Relaxed point defects in Ag24Au5 (I-43m)

Each is one defect in a periodic cell, named by the atoms that it adds and removes. Nearby atoms may have rearranged, and its site needn't be the most stable one. Unless it was free, the lattice is the bulk crystal's, which may come from another functional.

One Ag vacancy (Ag47Au10), relaxed in r2SCAN:
57
Lattice="0 0 -10.0838 0 10.0838 0 10.0838 0 0" pbc="T T T"
Ag 9.218 2.57 -9.973
Ag 1.056 4.982 -9.944
Ag 4.175 1.332 -9.301
Ag 5.77 6.012 -9.227
Au 0.862 7.731 -9.11
Au 8.872 9.794 -9.081
Ag 6.128 9.044 -9.007
Ag 1.388 0.493 -8.825
Ag 3.456 8.72 -8.641
Au 6.885 1.628 -8.411
Ag 8.246 7.125 -8.423
Au 2.124 3.13 -8.021
Ag 7.808 4.299 -7.96
Ag 3.055 5.917 -7.97
Ag 4.923 3.638 -7.541
Ag 0.292 5.485 -7.26
Ag 9.613 2.123 -7.225
Ag 5.413 7.438 -6.861
Ag 4.801 0.293 -6.686
Ag 0.113 8.944 -6.64
Ag 7.464 9.587 -6.326
Ag 2.015 0.888 -6.108
Ag 2.752 8.072 -6.012
Ag 6.913 2.341 -5.77
Au 8.42 6.98 -5.699
Au 6.398 5.135 -5.613
Ag 1.569 3.671 -5.36
Ag 3.71 5.456 -5.314
Ag 8.987 4.068 -5.101
Ag 4.11 2.491 -4.986
Ag 9.354 1.059 -4.69
Ag 0.838 6.321 -4.554
Ag 5.878 7.733 -4.157
Ag 3.798 9.875 -4.048
Ag 1.087 9.1 -3.906
Ag 6.431 0.583 -3.743
Ag 8.45 8.729 -3.512
Ag 1.727 1.734 -3.379
Au 5.953 3.675 -3.306
Au 3.157 7.249 -3.236
Ag 8.045 5.852 -3.143
Ag 3.171 4.333 -2.789
Ag 8.354 2.608 -2.61
Ag 0.409 4.328 -2.539
Ag 4.387 1.709 -1.991
Ag 5.467 5.992 -1.894
Ag 0.339 7.229 -1.788
Ag 9.841 0.326 -1.659
Ag 5.038 8.853 -1.606
Ag 2.394 9.586 -1.279
Ag 7.052 0.648 -1.029
Au 7.624 7.849 -1.022
Au 1.809 2.373 -0.756
Ag 3.102 6.825 -0.564
Ag 6.414 3.372 -0.502
Ag 8.47 5.246 -0.492
Ag 3.835 4.144 -0.063
